Relaxed point defects in Ca3SrTi4O12 (Pm)

Each is one defect in a periodic cell, named by the atoms that it adds and removes. Nearby atoms may have rearranged, and its site needn't be the most stable one. Unless it was free, the lattice is the bulk crystal's, which may come from another functional.

One Ti vacancy (Ca12O48Sr4Ti15), relaxed in r2SCAN:
79
Lattice="-10.8402 0 0.0039 -5.4125 7.6747 5.4745 0 15.3494 0" pbc="T T T"
O -2.958 3.853 0.066
Ca -10.788 7.67 0.079
O -8.39 11.533 0.121
O -3.004 11.468 0.099
Ti -8.213 1.805 0.154
Ti -2.798 1.877 0.223
O -8.41 3.779 0.183
Ti -8.11 5.743 0.222
Ti -2.776 5.786 0.172
Ti -8.157 9.485 0.157
Ti -2.868 9.527 0.237
Sr -10.86 11.4 0.177
Ti -8.155 13.43 0.194
Ti -2.717 13.474 0.205
O -2.319 7.672 0.337
Sr -5.495 11.5 0.314
O -2.296 15.316 0.325
Sr -10.912 3.842 0.381
O -7.703 7.622 0.452
O -7.691 15.362 0.503
Sr -5.466 3.699 0.554
O -4.208 16.916 1.245
O -9.692 5.989 1.443
O -4.253 6.098 1.386
O -9.668 9.282 1.432
O -4.286 9.275 1.378
O -9.718 13.67 1.427
O -9.749 16.922 1.385
O -4.323 13.846 1.473
O -12.377 9.817 1.721
O -12.434 5.449 1.831
O -6.993 5.458 1.837
O -12.475 13.099 1.837
O -12.429 17.516 1.826
O -6.96 9.944 1.851
O -6.951 13.171 1.885
O -7.099 17.638 1.996
Ca -2.755 7.632 2.717
Ca -2.859 15.425 2.722
Ca -8.201 7.611 2.78
Ca -8.396 15.243 2.751
Ti -5.421 5.715 2.95
Ti -10.928 5.754 2.92
Ti -10.838 9.56 2.916
O -10.542 11.475 2.914
Ti -10.953 13.394 2.898
Ti -10.904 17.218 2.926
O -11.223 7.648 2.989
O -5.845 7.7 3.028
Ti -5.571 9.503 2.967
O -4.914 11.5 2.972
Ti -5.361 13.226 2.962
O -11.259 15.291 3.02
O -6.556 16.758 3.017
O -10.526 19.152 2.988
O -4.931 19.376 3.032
Ca -8.216 11.489 3.092
Ca -13.563 19.069 3.146
Ca -13.398 11.391 3.184
Ca -8.203 19.297 3.182
O -14.666 9.233 4.146
O -9.266 9.293 4.072
O -9.333 6.015 4.201
O -14.718 6.188 4.232
O -9.335 13.677 4.16
O -14.759 13.828 4.191
O -9.355 16.893 4.152
O -14.664 16.859 4.282
O -6.694 17.42 4.278
O -12.021 9.736 4.529
O -6.525 9.793 4.518
O -12.044 13.153 4.539
O -6.542 13.421 4.479
O -12.012 17.4 4.525
O -6.631 20.923 4.535
O -12.042 20.962 4.532
Ca -10.815 7.673 5.428
Ca -10.844 15.298 5.454
Ca -5.422 22.991 5.467
